Relaxed surfaces of TaW2Mo2 (R-3m)

Miller indices refer to the conventional cell with roughly a = 4.5 Å, c = 13.8 Å. A slab's termination, or an adsorbate's site, needn't be the most stable one. Unless it was free, the lattice is the bulk crystal's, which may come from another functional.

A (01-15) slab (12 Mo, 6 Ta and 12 W atoms), relaxed in r2SCAN:
30
Lattice="4.4975 0 0 2.2487 7.9578 0 0 0 26.225" pbc="T T F"
Mo 2.249 1.573 7.536
Ta 4.498 3.201 7.485
W 4.497 0.032 7.627
Mo 2.25 4.84 7.565
W 4.499 6.356 7.568
Ta 2.249 0.033 9.744
Mo 4.498 1.633 9.75
W 2.249 3.191 9.677
W 4.498 4.818 9.743
Mo 2.249 6.378 9.72
W 4.497 0.016 11.971
W 2.249 1.649 12.022
Mo 4.497 3.207 11.968
Ta 2.249 4.804 11.986
Mo 4.498 6.413 12.004
Mo 2.249 0.03 14.221
Ta 4.498 1.639 14.239
W 4.497 4.794 14.203
Mo 2.249 3.236 14.257
W 2.249 6.427 14.254
Mo 4.497 0.065 16.505
W 2.248 1.624 16.482
W 4.497 3.251 16.548
Mo 2.248 4.81 16.475
Ta 4.497 6.409 16.481
W 2.249 6.41 18.598
W 2.247 0.087 18.657
Mo 4.497 1.603 18.66
Ta 2.248 3.242 18.74
Mo 4.497 4.87 18.689

A (11-20) slab (12 Mo, 6 Ta and 12 W atoms), relaxed in r2SCAN:
30
Lattice="5.2848 0 0 1.4574 6.7847 0 0 0 26.1437" pbc="T T F"
Ta 0 0 7.439
Mo 4.831 2.732 7.526
Mo 1.911 4.053 7.526
W 2.461 1.359 7.566
W 4.281 5.425 7.566
Mo 3.837 0.671 9.696
W 0.935 2.011 9.685
Ta 3.371 3.392 9.699
W 5.808 4.774 9.685
Mo 2.905 6.114 9.696
Mo 4.83 2.725 11.947
Mo 1.912 4.06 11.947
Ta 0 0 11.957
W 2.435 1.372 11.953
W 4.307 5.413 11.953
Mo 3.826 0.667 14.197
W 0.936 2.021 14.191
Ta 3.371 3.392 14.187
W 5.806 4.764 14.191
Mo 2.916 6.117 14.197
Ta 0 0 16.444
Mo 4.819 2.722 16.448
Mo 1.923 4.063 16.448
W 2.437 1.381 16.459
W 4.306 5.403 16.459
Mo 3.825 0.66 18.618
W 0.91 2.033 18.578
W 5.832 4.752 18.578
Mo 2.918 6.124 18.618
Ta 3.371 3.392 18.705

A (0001) slab (6 Mo, 3 Ta and 6 W atoms), relaxed in r2SCAN with the first 5 atoms held:
15
Lattice="4.4975 0 0 -2.2487 3.8949 0 0 0 27.7674" pbc="T T F"
Ta 0 2.597 12.053
Mo 0 0 12.994
W 2.249 1.298 13.857
W 0 2.597 14.852
Mo 0 0 15.714
Ta 0 0 7.664
Mo 2.249 1.298 8.488
W 0 2.597 9.148
W 0 0 10.258
Mo 2.249 1.298 11.098
Ta 2.249 1.298 16.678
Mo 0 2.597 17.619
W 0 0 18.557
W 2.249 1.298 19.363
Mo 0 2.597 20.089

A (10-11) slab (8 Mo, 4 Ta and 8 W atoms), relaxed in r2SCAN:
20
Lattice="4.4975 0 0 -2.2487 4.7825 0 0 0 29.1562" pbc="T T F"
Mo 2.249 0.504 7.602
W 0 2.821 8.333
Ta 0 0.005 8.897
W 2.249 2.081 9.663
Mo 0 4.216 10.479
Mo 0 1.597 11.212
W 2.249 3.748 11.951
Ta 2.249 1.068 12.701
W 0 3.15 13.472
Mo 0 0.504 14.209
Mo 2.249 2.668 14.947
W 2.249 0.022 15.684
Ta 0 2.104 16.455
W 2.249 4.207 17.205
Mo 2.249 1.575 17.944
Mo 0 3.739 18.678
W 0 1.091 19.494
Ta 2.249 3.167 20.259
W 2.249 0.351 20.823
Mo 0 2.668 21.554

A (01-12) slab (10 Mo, 5 Ta and 10 W atoms), relaxed in r2SCAN with the first 11 atoms held:
25
Lattice="4.4975 0 0 0 5.2848 0 0 0 31.1936" pbc="T T F"
W 2.249 0.524 12.218
W 0 4.304 12.86
Mo 2.249 2.915 13.566
Ta 0 1.457 14.235
Mo 2.249 0 14.903
W 0 3.895 15.61
W 2.249 2.391 16.252
Mo 0 1.002 16.959
Ta 2.249 4.829 17.627
Mo 0 3.371 18.295
W 2.249 1.981 19.002
Ta 0 5.279 7.658
Mo 2.249 3.825 8.226
W 0 2.448 8.879
W 2.249 0.911 9.406
Mo 0 4.831 10.182
Ta 2.249 3.381 10.829
Mo 0 1.915 11.511
W 0 0.489 19.661
Mo 2.249 4.371 20.359
Ta 0 2.934 21.023
Mo 2.249 1.454 21.748
W 0 0.103 22.335
W 2.249 3.869 22.888
Mo 0 2.572 23.538

A (01-18) slab (14 Mo, 7 Ta and 14 W atoms), relaxed in r2SCAN:
35
Lattice="4.4975 0 0 0 11.3607 0 0 0 25.563" pbc="T T F"
W 0 1.293 7.707
Mo 2.249 2.752 7.821
Ta 0 4.313 8.073
Mo 2.249 5.869 8.467
W 0 7.347 8.766
W 2.249 8.907 9.135
Mo 0 10.423 9.299
Ta 2.249 0.635 9.496
Mo 0 2.258 9.955
W 2.249 3.796 10.201
W 0 5.382 10.605
Mo 2.249 6.911 10.883
Ta 0 8.476 11.233
Mo 2.249 10.032 11.539
W 0 0.207 11.774
W 2.249 1.801 12.138
Mo 0 3.346 12.45
Ta 2.249 4.917 12.782
Mo 0 6.487 13.113
W 2.249 8.032 13.425
W 0 9.627 13.789
Mo 2.249 11.162 14.024
Ta 0 1.358 14.33
Mo 2.249 2.923 14.68
W 0 4.452 14.958
W 2.249 6.038 15.362
Mo 0 7.576 15.608
Ta 2.249 9.199 16.067
Mo 0 10.771 16.264
W 2.249 0.927 16.428
W 0 2.486 16.797
Mo 2.249 3.965 17.096
Ta 0 5.521 17.49
Mo 2.249 7.082 17.742
W 0 8.54 17.856

A (12-35) slab (16 Mo, 8 Ta and 16 W atoms), relaxed in r2SCAN:
40
Lattice="5.2848 0 0 1.9137 11.7443 0 0 0 24.0287" pbc="T T F"
Mo 1.878 3.085 7.62
Ta 3.344 5.378 7.586
Mo 4.834 7.752 7.636
W 0.444 0.705 7.699
W 6.157 10.153 7.656
Mo 1.891 7.422 8.75
Ta 3.358 9.773 8.72
Mo 2.899 0.378 8.774
W 4.29 2.728 8.76
W 5.817 5.055 8.79
W 4.319 7.069 10.029
Mo 0.016 0.016 10.065
Ta 1.471 2.366 10.07
Mo 2.929 4.719 10.071
W 5.804 9.41 10.073
Mo 5.284 4.314 11.346
Ta 1.463 6.668 11.342
Mo 2.917 9.008 11.348
W 4.316 11.354 11.336
W 3.898 1.955 11.366
Mo 1.002 1.551 12.683
W 2.388 3.91 12.663
W 3.884 6.255 12.692
Mo 5.283 8.602 12.681
Ta 6.737 10.941 12.687
Mo 3.357 1.145 13.957
Ta 4.815 3.499 13.959
Mo 0.985 5.849 13.964
W 2.396 8.199 13.956
W 3.881 10.541 14
W 0.469 0.81 15.239
W 1.996 3.137 15.268
Mo 3.387 5.487 15.255
Ta 4.842 7.836 15.309
Mo 6.308 10.188 15.279
W 5.842 5.16 16.33
Ta 2.942 0.487 16.443
Mo 4.408 2.78 16.409
W 2.042 7.457 16.373
Mo 3.366 9.857 16.392

A (10-10) slab (16 Mo, 8 Ta and 16 W atoms), relaxed in r2SCAN:
40
Lattice="4.4975 0 0 0 13.8088 0 0 0 23.9882" pbc="T T F"
Ta 0 0.105 7.555
Mo 0 5.658 7.603
Mo 0 8.302 7.62
W 0 2.883 7.659
W 0 11.085 7.678
W 2.249 1.82 8.746
Ta 2.249 4.621 8.706
Mo 2.249 10.166 8.75
Mo 2.249 12.902 8.735
W 2.249 7.416 8.761
Mo 0 0.909 10.041
Mo 0 3.653 10.042
W 0 6.385 10.045
Ta 0 9.178 10.049
W 0 11.985 10.037
W 2.249 2.784 11.33
Mo 2.249 5.53 11.327
Mo 2.249 8.257 11.337
W 2.249 11.01 11.322
Ta 2.249 13.806 11.324
W 0 1.819 12.658
Ta 0 4.605 12.665
W 0 7.402 12.666
Mo 0 10.155 12.651
Mo 0 12.882 12.661
Mo 2.249 0.95 13.946
Mo 2.249 3.694 13.947
Ta 2.249 9.234 13.939
W 2.249 12.026 13.943
W 2.249 6.426 13.951
W 0 2.783 15.242
Mo 0 8.246 15.238
W 0 10.996 15.228
Mo 0 5.51 15.253
Ta 0 13.79 15.283
W 2.249 1.72 16.329
W 2.249 7.326 16.31
Ta 2.249 4.498 16.433
Mo 2.249 10.11 16.368
Mo 2.249 12.754 16.386

A (1 0 -1 10) slab (16 Mo, 8 Ta and 16 W atoms), relaxed in r2SCAN:
40
Lattice="4.4975 0 0 0 13.7749 0 0 0 24.0805" pbc="T T F"
Ta 0 6.339 7.621
Mo 0 9.122 7.596
W 0 0.889 7.663
Mo 0 3.557 7.668
W 0 11.893 7.734
Ta 2.249 10.077 8.736
W 2.249 1.818 8.817
W 2.249 4.571 8.759
Mo 2.249 7.308 8.812
Mo 2.249 12.865 8.768
W 0 8.293 10.023
Ta 0 0.037 10.111
Mo 0 2.797 10.084
W 0 5.513 10.111
Mo 0 11.033 10.095
Mo 2.249 6.436 11.339
W 2.249 11.956 11.337
Mo 2.249 0.921 11.412
Ta 2.249 3.673 11.391
W 2.249 9.181 11.38
W 0 1.832 12.7
Mo 0 4.577 12.741
Ta 0 7.34 12.69
Mo 0 10.092 12.668
W 0 12.833 12.744
W 2.249 5.501 13.97
Mo 2.249 8.216 13.997
Ta 2.249 10.977 13.97
Mo 2.249 13.756 13.986
W 2.249 2.72 14.058
Ta 0 0.936 15.345
Mo 0 3.705 15.269
W 0 6.442 15.322
W 0 9.195 15.264
Mo 0 11.923 15.312
W 2.249 12.895 16.347
Mo 2.249 7.456 16.413
W 2.249 10.124 16.418
Mo 2.249 1.892 16.485
Ta 2.249 4.674 16.46
